Relaxed structures from a DFT study of Li on Zn's site next to Sn on Ga's site in InGaZnO4 (P2/m)

They can include metastable forms and reference structures, such as a clean host or a free molecule. Learned potentials proposed many of the starting structures, and made any amorphous part.

A periodic cell (Ga23In24LiO96SnZn23), relaxed in DD-r2SCAN (24.7% exact exchange):
168
Lattice="-9.4467 3.2725 -8.5453 -1.9887 -9.8174 8.5453 -7.7065 6.545 8.5453" pbc="T T T"
O -11.386 4.914 -5.377
O -8.565 3.28 -5.252
In -10.428 -0.027 -4.264
In -7.581 1.632 -4.281
In -10.433 3.294 -4.214
O -6.606 -0.005 -3.284
O -12.333 3.276 -3.264
O -9.492 -1.65 -3.158
O -9.502 1.628 -3.159
Zn -12.367 -0.002 -1.302
Zn -6.66 0 -1.313
Zn -12.373 3.277 -1.285
Zn -6.651 3.269 -1.3
Zn -12.376 6.551 -1.296
Ga -9.5 -1.64 -1.228
Ga -9.5 1.633 -1.225
Ga -3.78 1.632 -1.235
Ga -9.498 4.916 -1.21
Ga -15.231 8.163 -1.229
O -10.405 -3.274 -1.027
O -10.402 -0.005 -1.04
O -4.688 -0.001 -1.025
O -10.399 3.274 -1.047
O -7.669 -1.637 -0.919
O -13.387 1.633 -0.933
O -7.669 1.633 -0.931
O -13.386 4.912 -0.916
O -9.48 -4.887 0.926
O -9.492 -1.626 0.923
O -9.49 1.637 0.908
O -3.769 1.636 0.935
O -15.185 4.877 0.944
O -9.484 4.904 0.913
O -6.774 -3.272 1.031
O -12.464 -3.245 1.035
O -3.883 -1.635 0.975
O -12.464 0.006 1.026
O -6.773 0.006 1.029
O -0.982 0.084 1.05
O -12.461 3.265 1.019
O -6.752 3.266 1.018
O -12.466 6.547 1.035
O -15.199 8.197 0.957
Ga -7.656 -4.909 1.232
Ga -13.375 -1.618 1.229
Ga -7.665 -1.632 1.231
Sn -1.938 -1.643 1.176
Ga -13.37 1.636 1.225
Ga -7.666 1.642 1.237
Ga -13.36 4.904 1.217
Zn -10.444 -6.519 1.326
Zn -10.5 -3.259 1.309
Zn -4.839 -3.31 1.327
Zn -10.501 0.008 1.318
Zn -4.837 0.043 1.325
Zn -10.499 3.27 1.305
Zn -16.171 6.523 1.257
O -13.364 4.905 3.148
O -7.647 4.91 3.146
O -7.657 -4.908 3.162
O -13.375 -1.629 3.158
O -7.656 -1.636 3.159
O -1.939 -1.62 3.19
O -13.378 1.633 3.151
O -7.655 1.633 3.157
O -13.366 8.186 3.155
O -10.544 -3.268 3.282
O -4.83 -3.266 3.298
O -10.539 0.014 3.287
O -4.825 -0.001 3.293
O -16.256 3.264 3.277
O -10.551 3.266 3.267
O -4.839 3.273 3.285
O -16.257 6.546 3.265
O -10.533 6.531 3.27
In -12.428 6.546 4.247
In -6.712 -6.546 4.278
In -9.57 -4.903 4.284
In -3.849 -4.915 4.261
In -12.432 -3.26 4.281
In -6.72 -3.273 4.287
In -15.294 -1.635 4.273
In -9.574 -1.628 4.279
In -3.88 -1.634 4.325
In -12.429 0.006 4.278
In -6.722 0.006 4.282
In -15.29 1.634 4.279
In -3.862 1.644 4.285
In -9.565 1.654 4.31
In -12.433 3.266 4.255
In -6.732 3.273 4.312
In -15.284 4.906 4.255
In -9.557 4.888 4.272
O -2.885 -6.553 5.266
O -8.602 -6.549 5.271
O -14.32 -3.266 5.276
O -8.605 -3.269 5.276
O -2.875 -3.275 5.266
O -14.319 0 5.272
O -8.603 -0.004 5.279
O -14.314 3.275 5.266
O -8.608 3.281 5.274
O -5.765 -8.191 5.387
O -11.484 -4.89 5.403
O -5.768 -4.913 5.391
O -11.491 -1.629 5.394
O -5.786 -1.635 5.403
O -17.212 1.632 5.386
O -11.497 1.642 5.393
O -5.768 1.632 5.395
O -11.491 4.911 5.365
Zn -2.923 -6.541 7.234
Zn -8.642 -3.267 7.25
Zn -14.359 0 7.245
Li -8.621 3.226 7.182
Zn -14.363 3.271 7.237
Ga -11.522 4.907 7.249
Zn -8.629 6.557 7.201
Ga -5.771 -4.912 7.318
Ga -11.489 -1.628 7.324
Ga -5.779 -1.632 7.335
Zn -8.648 0.03 7.25
Ga -17.209 1.634 7.312
Ga -11.471 1.642 7.319
Ga -5.783 1.653 7.325
O -6.669 -6.552 7.516
O -12.394 -3.266 7.522
O -6.674 -3.278 7.517
O -18.11 -0.002 7.528
O -12.393 0.008 7.525
O -6.675 0.005 7.525
O -12.393 3.278 7.519
O -3.939 -8.18 7.637
O -9.653 -4.91 7.622
O -3.939 -4.907 7.624
O -15.382 -1.63 7.637
O -9.658 -1.633 7.626
O -15.379 1.637 7.619
O -6.654 3.274 7.554
O -9.67 1.63 7.674
O -9.7 4.94 7.66
O -5.757 -4.915 9.469
O -11.475 -1.638 9.471
O -5.751 -1.647 9.46
O -11.496 1.644 9.501
O -8.736 -3.282 9.569
O -14.46 0.007 9.577
O -8.727 -0.035 9.595
O -8.694 3.2 9.644
Ga -9.649 1.585 9.72
Ga -3.932 -8.122 9.788
Ga -9.639 -4.915 9.77
Zn -12.488 -3.275 9.844
Zn -6.773 -3.277 9.845
Ga -9.643 -1.653 9.766
Ga -15.356 -1.633 9.765
Zn -12.495 -0.004 9.844
Zn -6.769 -0.013 9.848
Zn -6.782 -6.541 9.86
O -9.647 -1.649 11.698
O -9.649 1.625 11.692
O -6.809 -3.27 11.816
O -12.537 -0.005 11.82
In -8.699 -3.278 12.807
In -11.561 -1.642 12.803
In -8.705 -0.007 12.801
O -10.591 -3.274 13.805
O -7.755 -4.899 13.935

A periodic cell (Ga23In24LiO96SnZn23), relaxed in r2SCAN:
168
Lattice="-9.5138 3.2959 -8.5977 -2.0024 -9.8877 8.5977 -7.7605 6.5918 8.5977" pbc="T T T"
O -11.468 4.949 -5.414
O -8.625 3.303 -5.291
In -10.502 -0.028 -4.288
In -7.635 1.644 -4.306
In -10.506 3.318 -4.239
O -6.653 -0.005 -3.297
O -12.42 3.3 -3.276
O -9.558 -1.663 -3.173
O -9.569 1.639 -3.175
Zn -12.455 -0.001 -1.306
Zn -6.709 0 -1.318
Zn -12.46 3.3 -1.29
Zn -6.7 3.293 -1.305
Zn -12.463 6.598 -1.302
Ga -9.568 -1.651 -1.231
Ga -9.568 1.645 -1.228
Ga -3.809 1.646 -1.239
Ga -9.566 4.951 -1.214
Ga -15.338 8.219 -1.232
O -10.484 -3.298 -1.027
O -10.481 -0.004 -1.041
O -4.729 0.001 -1.027
O -10.478 3.297 -1.049
O -7.72 -1.65 -0.921
O -13.479 1.645 -0.936
O -7.721 1.646 -0.933
O -13.477 4.948 -0.919
O -9.55 -4.922 0.929
O -9.562 -1.638 0.925
O -9.561 1.649 0.911
O -3.799 1.649 0.937
O -15.294 4.912 0.947
O -9.554 4.938 0.916
O -12.547 -3.268 1.037
O -6.815 -3.296 1.032
O -3.917 -1.647 0.969
O -12.546 0.006 1.027
O -6.815 0.005 1.029
O -0.98 0.087 1.049
O -12.544 3.288 1.02
O -6.795 3.29 1.019
O -12.548 6.593 1.037
O -15.308 8.255 0.959
Ga -7.709 -4.944 1.235
Sn -1.95 -1.655 1.181
Ga -13.468 -1.63 1.232
Ga -7.717 -1.644 1.234
Ga -13.463 1.648 1.229
Ga -7.718 1.653 1.24
Ga -13.453 4.939 1.222
Zn -10.514 -6.567 1.331
Zn -10.573 -3.282 1.314
Zn -4.872 -3.336 1.332
Zn -10.574 0.008 1.323
Zn -4.87 0.045 1.329
Zn -10.573 3.293 1.312
Zn -16.283 6.57 1.264
O -7.711 -4.944 3.178
O -13.47 -1.64 3.173
O -7.71 -1.648 3.175
O -1.954 -1.631 3.211
O -13.473 1.645 3.167
O -7.71 1.645 3.172
O -13.459 4.94 3.165
O -7.701 4.946 3.163
O -13.461 8.244 3.172
O -10.618 -3.291 3.294
O -4.863 -3.288 3.31
O -10.612 0.014 3.299
O -4.858 -0.002 3.306
O -16.371 3.287 3.29
O -10.626 3.29 3.281
O -4.873 3.296 3.298
O -16.371 6.593 3.278
O -10.606 6.577 3.285
In -6.759 -6.593 4.305
In -9.637 -4.938 4.31
In -3.877 -4.95 4.287
In -12.519 -3.283 4.306
In -6.767 -3.297 4.312
In -15.402 -1.647 4.299
In -9.641 -1.64 4.305
In -12.517 0.006 4.304
In -6.769 0.006 4.307
In -15.398 1.646 4.305
In -9.632 1.666 4.336
In -3.889 1.655 4.311
In -12.52 3.289 4.284
In -6.78 3.296 4.337
In -15.392 4.941 4.282
In -9.624 4.922 4.301
In -12.515 6.593 4.275
In -3.907 -1.646 4.353
O -8.663 -6.595 5.31
O -2.905 -6.599 5.305
O -14.421 -3.29 5.314
O -8.665 -3.292 5.315
O -2.896 -3.298 5.306
O -14.421 0 5.311
O -8.663 -0.004 5.317
O -14.416 3.298 5.305
O -8.669 3.303 5.315
O -5.805 -8.249 5.423
O -11.563 -4.924 5.439
O -5.808 -4.948 5.427
O -11.571 -1.642 5.43
O -5.827 -1.646 5.439
O -17.333 1.644 5.423
O -5.808 1.644 5.431
O -11.577 1.652 5.429
O -11.573 4.946 5.404
Li -8.681 3.25 7.236
Zn -2.944 -6.587 7.281
Zn -8.703 -3.291 7.296
Zn -14.461 0 7.292
Zn -8.711 0.03 7.297
Zn -14.464 3.293 7.285
Ga -11.606 4.943 7.303
Zn -8.69 6.607 7.25
Ga -5.813 -4.946 7.367
Ga -11.571 -1.64 7.372
Ga -5.821 -1.642 7.383
Ga -17.331 1.645 7.361
Ga -11.553 1.652 7.368
Ga -5.823 1.667 7.374
O -6.722 -6.598 7.567
O -12.486 -3.29 7.573
O -6.726 -3.3 7.569
O -18.242 -0.003 7.58
O -12.486 0.006 7.577
O -6.728 0.006 7.576
O -12.486 3.299 7.569
O -6.707 3.297 7.604
O -3.964 -8.236 7.686
O -9.718 -4.944 7.672
O -3.964 -4.942 7.674
O -15.485 -1.642 7.686
O -9.723 -1.645 7.675
O -15.484 1.648 7.669
O -9.735 1.642 7.72
O -9.762 4.972 7.699
O -5.801 -4.949 9.523
O -11.559 -1.65 9.527
O -5.795 -1.658 9.516
O -8.792 -3.305 9.622
O -14.556 0.006 9.631
O -8.784 -0.035 9.65
O -11.58 1.654 9.555
O -8.747 3.219 9.694
Ga -3.959 -8.179 9.843
Ga -9.706 -4.949 9.827
Ga -9.71 -1.665 9.823
Ga -15.461 -1.645 9.823
Ga -9.717 1.596 9.778
Zn -6.829 -6.587 9.918
Zn -12.575 -3.299 9.904
Zn -6.82 -3.3 9.903
Zn -12.582 -0.005 9.901
Zn -6.816 -0.013 9.905
O -9.716 -1.661 11.767
O -9.718 1.637 11.761
O -6.856 -3.294 11.881
O -12.624 -0.006 11.886
In -8.76 -3.301 12.886
In -11.642 -1.654 12.883
In -8.766 -0.008 12.88
O -10.665 -3.297 13.898
O -7.809 -4.934 14.023

A periodic cell (Ga23In24LiO96SnZn23, charge +2, net moment 2 μB), relaxed in HSEsol:
168
Lattice="-9.4319 3.2695 -8.5301 -1.9852 -9.8084 8.5301 -7.6937 6.5389 8.5301" pbc="T T T"
O -11.359 4.901 -5.374
O -8.535 3.254 -5.261
In -7.565 1.641 -4.231
In -10.408 3.29 -4.234
In -10.41 -0.002 -4.099
O -6.592 -0.004 -3.271
O -12.304 3.257 -3.279
O -9.456 -1.656 -3.106
O -9.473 1.66 -3.123
Zn -6.643 0.004 -1.297
Zn -12.328 3.251 -1.309
Zn -6.636 3.27 -1.3
Zn -12.341 6.541 -1.305
Ga -15.156 8.257 -1.251
Ga -9.479 -1.635 -1.171
Zn -12.351 -0.001 -1.247
Ga -9.478 1.644 -1.184
Ga -3.779 1.631 -1.247
Ga -9.48 4.911 -1.209
O -10.393 -3.269 -1.026
O -10.384 0.003 -1.049
O -4.68 -0.001 -1.029
O -10.388 3.277 -1.02
O -7.639 -1.634 -0.897
O -13.365 1.642 -0.905
O -7.642 1.638 -0.911
O -13.333 4.888 -0.919
O -15.203 4.937 0.837
O -15.222 8.113 0.849
O -9.467 -4.897 0.917
O -9.474 -1.632 0.915
O -9.478 1.635 0.909
O -3.767 1.627 0.935
O -9.473 4.91 0.907
O -12.438 -3.254 1.019
O -6.735 -3.279 1.039
O -3.869 -1.645 0.965
O -12.439 0.001 1.018
O -6.747 0.004 1.031
O -0.975 0.058 1.044
O -12.449 3.272 1.039
O -6.737 3.27 1.037
O -12.446 6.541 1.007
Ga -7.638 -4.905 1.228
Sn -1.927 -1.666 1.167
Ga -13.353 -1.628 1.224
Ga -7.635 -1.636 1.227
Ga -13.353 1.636 1.211
Ga -7.643 1.64 1.219
Ga -13.342 4.908 1.195
Zn -10.429 -6.529 1.314
Zn -10.483 -3.266 1.316
Zn -4.803 -3.325 1.312
Zn -10.481 0.004 1.319
Zn -4.819 0.039 1.318
Zn -10.484 3.278 1.289
Zn -16.169 6.508 1.408
O -13.35 -1.64 3.149
O -13.359 1.627 3.137
O -7.643 1.624 3.148
O -13.388 4.915 3.119
O -7.643 4.912 3.14
O -13.383 8.175 3.122
O -7.648 -4.905 3.153
O -1.906 -1.679 3.177
O -7.644 -1.636 3.154
O -10.527 -3.27 3.276
O -4.795 -3.299 3.276
O -10.516 0.009 3.277
O -4.816 -0.002 3.289
O -16.255 3.287 3.259
O -10.52 3.271 3.256
O -4.824 3.264 3.276
O -16.266 6.54 3.316
O -10.525 6.535 3.254
In -6.703 -6.539 4.24
In -12.413 -0.004 4.243
In -15.265 1.631 4.244
In -12.422 3.272 4.202
In -6.72 3.268 4.237
In -12.416 6.546 4.226
In -9.552 -4.901 4.273
In -12.407 -3.263 4.278
In -6.708 -3.275 4.26
In -15.262 -1.641 4.253
In -9.559 -1.633 4.268
In -3.871 -1.642 4.294
In -6.71 -0.004 4.26
In -3.841 1.636 4.261
In -9.546 1.652 4.264
In -15.263 4.897 4.289
In -9.545 4.894 4.257
In -3.871 -4.91 4.362
O -14.288 3.259 5.246
O -2.893 -6.565 5.287
O -8.578 -6.535 5.262
O -14.299 -3.271 5.264
O -8.588 -3.261 5.263
O -2.897 -3.252 5.306
O -14.297 -0.003 5.25
O -8.59 0.008 5.271
O -8.572 3.272 5.278
O -11.481 4.9 5.338
O -5.761 -8.172 5.351
O -11.459 -4.896 5.388
O -5.783 -4.912 5.391
O -11.472 -1.619 5.386
O -5.77 -1.644 5.382
O -17.165 1.612 5.385
O -11.491 1.646 5.355
O -5.769 1.641 5.395
Zn -8.628 -3.278 7.226
Zn -14.338 0.016 7.208
Zn -8.602 -0.046 7.221
Zn -14.358 3.275 7.212
Li -8.667 3.33 7.159
Ga -11.512 4.911 7.223
Zn -8.629 6.562 7.17
Zn -2.925 -6.545 7.258
Ga -5.772 -4.919 7.323
Ga -5.761 -1.669 7.31
Ga -11.474 -1.629 7.307
Ga -5.715 1.548 7.287
Ga -17.176 1.652 7.316
Ga -11.555 1.65 7.251
O -9.661 1.663 7.337
O -6.634 3.271 7.409
O -6.666 -6.556 7.515
O -12.373 -3.261 7.506
O -6.673 -3.284 7.517
O -18.097 0.023 7.518
O -12.39 0.013 7.529
O -6.664 -0.034 7.512
O -12.398 3.285 7.516
O -3.939 -8.186 7.631
O -9.63 -4.906 7.62
O -3.938 -4.908 7.61
O -15.332 -1.618 7.622
O -9.639 -1.638 7.623
O -15.344 1.638 7.616
O -9.68 4.928 7.632
O -11.461 -1.622 9.442
O -11.323 1.652 9.359
O -5.753 -4.912 9.451
O -5.759 -1.634 9.455
O -8.737 0.038 9.485
O -8.672 3.125 9.487
O -8.722 -3.262 9.562
O -14.429 0.002 9.563
Ga -9.624 -4.902 9.739
Ga -15.333 -1.639 9.729
Ga -9.629 -1.637 9.738
Ga -3.927 -8.128 9.761
Zn -6.767 -6.543 9.832
Zn -12.466 -3.266 9.817
Zn -6.764 -3.277 9.825
Zn -12.458 0.016 9.806
Zn -6.758 -0.003 9.827
Ga -9.596 1.581 9.991
O -9.615 -1.596 11.666
O -6.804 -3.278 11.797
O -12.493 0.037 11.774
O -9.618 1.644 11.811
In -8.691 -3.266 12.76
In -11.546 -1.628 12.756
In -8.676 -0.023 12.882
O -10.572 -3.262 13.763
O -7.758 -4.912 13.918

A periodic cell (Ga23In24LiO96SnZn23, charge +1, net moment 1 μB), relaxed in HSEsol:
168
Lattice="-9.4319 3.2695 -8.5301 -1.9852 -9.8084 8.5301 -7.6937 6.5389 8.5301" pbc="T T T"
O -11.362 4.904 -5.371
O -8.538 3.253 -5.258
In -10.424 -0.024 -4.203
In -7.568 1.639 -4.22
In -10.411 3.289 -4.218
O -6.585 -0.003 -3.261
O -12.311 3.269 -3.266
O -9.48 -1.656 -3.141
O -9.488 1.636 -3.141
Zn -12.35 -0.005 -1.287
Zn -6.647 0.003 -1.29
Zn -12.33 3.251 -1.294
Zn -6.638 3.271 -1.293
Zn -12.338 6.542 -1.304
Ga -9.488 -1.633 -1.206
Ga -9.485 1.634 -1.203
Ga -3.779 1.633 -1.239
Ga -9.48 4.909 -1.209
Ga -15.153 8.259 -1.245
O -10.4 -3.262 -1.016
O -10.392 0 -1.044
O -4.684 0.002 -1.017
O -10.384 3.272 -1.035
O -7.652 -1.634 -0.916
O -13.361 1.633 -0.918
O -7.65 1.638 -0.92
O -13.332 4.892 -0.915
O -15.194 4.939 0.844
O -15.215 8.128 0.848
O -9.471 -4.892 0.922
O -9.481 -1.623 0.916
O -9.482 1.636 0.906
O -3.765 1.633 0.933
O -9.475 4.899 0.911
O -6.759 -3.269 1.025
O -12.438 -3.244 1.033
O -3.877 -1.632 0.975
O -12.436 0.005 1.024
O -6.756 0.006 1.028
O -0.972 0.081 1.033
O -12.444 3.268 1.032
O -6.738 3.265 1.033
O -12.445 6.54 1.019
Ga -7.646 -4.903 1.229
Ga -13.35 -1.619 1.225
Ga -7.651 -1.631 1.232
Sn -1.932 -1.642 1.173
Ga -13.346 1.632 1.225
Ga -7.653 1.64 1.23
Ga -13.339 4.905 1.208
Zn -10.428 -6.522 1.316
Zn -10.483 -3.259 1.306
Zn -4.831 -3.305 1.325
Zn -10.484 0.007 1.329
Zn -4.825 0.046 1.324
Zn -10.482 3.27 1.311
Zn -16.158 6.516 1.406
O -13.354 1.631 3.15
O -13.377 4.904 3.13
O -7.64 4.914 3.143
O -13.384 8.174 3.13
O -7.646 -4.904 3.156
O -13.349 -1.628 3.155
O -7.645 -1.636 3.157
O -1.924 -1.635 3.183
O -7.648 1.628 3.155
O -10.523 -3.266 3.273
O -4.824 -3.26 3.289
O -10.515 0.016 3.29
O -4.823 0.009 3.293
O -16.216 3.285 3.257
O -10.518 3.265 3.274
O -4.825 3.27 3.277
O -16.231 6.54 3.316
O -10.522 6.526 3.262
In -3.847 -4.908 4.246
In -12.413 3.263 4.241
In -6.723 3.272 4.245
In -12.415 6.543 4.227
In -6.704 -6.539 4.258
In -9.553 -4.899 4.266
In -12.406 -3.258 4.271
In -6.71 -3.273 4.281
In -15.259 -1.634 4.255
In -9.558 -1.629 4.275
In -3.876 -1.633 4.311
In -12.406 0.005 4.274
In -6.716 -0.001 4.269
In -15.264 1.635 4.261
In -3.845 1.642 4.267
In -9.547 1.652 4.319
In -15.258 4.895 4.306
In -9.541 4.89 4.273
O -2.878 -6.54 5.245
O -8.583 -6.532 5.267
O -14.298 -3.267 5.263
O -8.592 -3.268 5.268
O -2.887 -3.27 5.267
O -14.3 0 5.26
O -8.583 -0.003 5.277
O -14.284 3.261 5.266
O -8.561 3.282 5.291
O -11.48 4.907 5.347
O -5.766 -8.182 5.365
O -11.459 -4.894 5.386
O -5.758 -4.913 5.377
O -11.471 -1.629 5.387
O -5.774 -1.632 5.394
O -17.181 1.642 5.364
O -11.476 1.645 5.385
O -5.767 1.648 5.401
Zn -2.922 -6.53 7.21
Zn -8.629 -3.268 7.234
Zn -14.319 0.021 7.223
Zn -8.644 0.022 7.238
Li -8.726 3.234 7.187
Zn -14.337 3.269 7.235
Ga -11.515 4.909 7.233
Zn -8.631 6.561 7.185
Ga -5.761 -4.915 7.304
Ga -5.766 -1.659 7.321
Ga -11.469 -1.628 7.315
Ga -11.46 1.642 7.31
Ga -5.718 1.55 7.295
Ga -17.18 1.664 7.29
O -6.635 3.272 7.419
O -6.664 -6.548 7.511
O -12.373 -3.266 7.507
O -6.668 -3.286 7.509
O -18.09 0.032 7.508
O -12.375 0.009 7.518
O -6.671 -0.026 7.519
O -12.377 3.279 7.513
O -3.934 -8.165 7.62
O -9.632 -4.906 7.621
O -3.931 -4.905 7.617
O -15.326 -1.62 7.62
O -9.636 -1.635 7.621
O -15.353 1.637 7.609
O -9.688 4.936 7.637
O -9.655 1.626 7.659
O -11.462 -1.635 9.446
O -5.746 -1.64 9.45
O -5.75 -4.908 9.455
O -11.476 1.646 9.48
O -8.716 -3.276 9.556
O -14.445 0.001 9.559
O -8.705 -0.029 9.574
O -8.635 3.204 9.556
Ga -9.624 -4.906 9.744
Ga -15.335 -1.639 9.736
Ga -9.626 -1.65 9.74
Ga -9.628 1.588 9.701
Ga -3.924 -8.112 9.762
Zn -6.766 -6.535 9.832
Zn -12.463 -3.272 9.826
Zn -6.761 -3.276 9.829
Zn -12.477 -0.003 9.819
Zn -6.756 -0.007 9.823
O -9.634 -1.639 11.672
O -9.621 1.651 11.663
O -6.802 -3.273 11.801
O -12.52 -0.003 11.789
In -8.69 -3.263 12.776
In -11.546 -1.635 12.774
In -8.689 0.001 12.76
O -10.574 -3.265 13.779
O -7.752 -4.907 13.921

A periodic cell (Ga23In24LiO96SnZn23), relaxed in HSEsol:
168
Lattice="-9.4319 3.2695 -8.5301 -1.9852 -9.8084 8.5301 -7.6937 6.5389 8.5301" pbc="T T T"
O -11.37 4.909 -5.367
O -8.55 3.277 -5.244
In -10.411 -0.028 -4.256
In -7.569 1.631 -4.273
In -10.416 3.292 -4.206
O -6.597 -0.005 -3.277
O -12.314 3.273 -3.257
O -9.476 -1.649 -3.153
O -9.486 1.626 -3.155
Zn -12.348 -0.001 -1.3
Zn -6.651 0 -1.311
Zn -12.353 3.274 -1.283
Zn -6.642 3.266 -1.298
Zn -12.356 6.545 -1.295
Ga -9.486 -1.638 -1.223
Ga -9.486 1.632 -1.221
Ga -3.775 1.632 -1.23
Ga -9.484 4.911 -1.206
Ga -15.207 8.155 -1.224
O -10.393 -3.271 -1.023
O -10.39 -0.004 -1.038
O -4.687 0 -1.022
O -10.387 3.271 -1.046
O -7.653 -1.636 -0.913
O -13.362 1.632 -0.927
O -7.653 1.632 -0.924
O -13.36 4.908 -0.911
O -9.469 -4.882 0.92
O -9.481 -1.624 0.916
O -9.48 1.636 0.902
O -3.768 1.635 0.928
O -15.164 4.872 0.938
O -9.473 4.899 0.907
O -15.178 8.19 0.95
O -6.758 -3.269 1.028
O -12.44 -3.242 1.033
O -3.881 -1.634 0.962
O -12.439 0.006 1.022
O -6.757 0.006 1.026
O -0.975 0.084 1.048
O -12.436 3.262 1.016
O -6.737 3.264 1.015
O -12.44 6.54 1.032
Ga -7.642 -4.905 1.227
Ga -13.352 -1.617 1.225
Ga -7.651 -1.631 1.227
Sn -1.934 -1.642 1.175
Ga -13.347 1.635 1.221
Ga -7.652 1.64 1.232
Ga -13.337 4.899 1.214
Zn -10.425 -6.514 1.324
Zn -10.482 -3.256 1.307
Zn -4.829 -3.308 1.324
Zn -10.483 0.008 1.317
Zn -4.827 0.043 1.322
Zn -10.482 3.267 1.305
Zn -16.143 6.517 1.255
O -13.357 1.632 3.146
O -13.343 4.9 3.144
O -7.635 4.906 3.142
O -7.645 -4.904 3.157
O -13.355 -1.627 3.153
O -7.644 -1.635 3.155
O -1.938 -1.619 3.188
O -7.644 1.632 3.152
O -13.345 8.178 3.151
O -10.526 -3.265 3.274
O -4.821 -3.262 3.29
O -10.521 0.014 3.28
O -4.816 -0.002 3.285
O -16.23 3.261 3.27
O -10.533 3.263 3.261
O -4.831 3.27 3.278
O -16.23 6.54 3.257
O -10.515 6.524 3.265
In -12.412 3.263 4.25
In -15.259 4.902 4.248
In -12.408 6.54 4.241
In -6.701 -6.54 4.271
In -9.554 -4.899 4.276
In -3.843 -4.91 4.253
In -12.412 -3.256 4.272
In -6.709 -3.27 4.278
In -15.27 -1.633 4.266
In -9.558 -1.626 4.271
In -3.874 -1.633 4.318
In -12.409 0.006 4.271
In -6.711 0.006 4.273
In -15.266 1.633 4.272
In -3.856 1.642 4.277
In -9.549 1.653 4.303
In -6.721 3.27 4.304
In -9.541 4.883 4.266
O -8.589 -6.543 5.262
O -2.881 -6.546 5.258
O -14.297 -3.264 5.266
O -8.591 -3.266 5.267
O -2.871 -3.272 5.257
O -14.297 0 5.264
O -8.589 -0.004 5.27
O -14.292 3.272 5.258
O -8.594 3.277 5.267
O -5.755 -8.183 5.376
O -11.464 -4.885 5.391
O -5.758 -4.908 5.38
O -11.471 -1.628 5.383
O -5.776 -1.633 5.392
O -17.184 1.63 5.376
O -11.478 1.64 5.382
O -5.758 1.63 5.384
O -11.473 4.906 5.356
Zn -2.919 -6.535 7.221
Zn -8.628 -3.264 7.236
Zn -14.336 0 7.231
Zn -8.635 0.03 7.236
Li -8.606 3.223 7.173
Zn -14.34 3.267 7.224
Ga -11.505 4.903 7.242
Zn -8.616 6.551 7.188
Ga -5.762 -4.907 7.307
Ga -11.471 -1.627 7.313
Ga -5.771 -1.63 7.323
Ga -17.182 1.632 7.301
Ga -11.454 1.64 7.309
Ga -5.773 1.652 7.314
O -6.663 -6.545 7.503
O -12.378 -3.263 7.509
O -6.667 -3.274 7.504
O -18.086 -0.003 7.517
O -12.378 0.007 7.513
O -6.669 0.006 7.512
O -12.378 3.274 7.508
O -6.648 3.271 7.542
O -3.928 -8.172 7.628
O -9.633 -4.905 7.613
O -3.929 -4.903 7.615
O -15.351 -1.629 7.627
O -9.638 -1.631 7.616
O -15.35 1.635 7.611
O -9.678 4.935 7.644
O -9.65 1.629 7.662
O -5.752 -4.91 9.447
O -5.746 -1.645 9.44
O -11.46 -1.637 9.45
O -11.481 1.641 9.478
O -8.717 -3.278 9.551
O -14.431 0.007 9.56
O -8.708 -0.035 9.578
O -8.674 3.196 9.625
Ga -9.626 -1.651 9.747
Ga -15.328 -1.632 9.747
Ga -9.633 1.584 9.703
Ga -3.925 -8.114 9.768
Zn -6.77 -6.534 9.843
Ga -9.622 -4.91 9.751
Zn -12.466 -3.273 9.829
Zn -6.761 -3.274 9.829
Zn -12.474 -0.005 9.827
Zn -6.756 -0.013 9.831
O -9.632 -1.647 11.679
O -9.634 1.624 11.673
O -6.797 -3.267 11.794
O -12.515 -0.005 11.798
In -8.684 -3.275 12.784
In -11.542 -1.641 12.781
In -8.69 -0.008 12.779
O -10.573 -3.271 13.782
O -7.741 -4.894 13.909
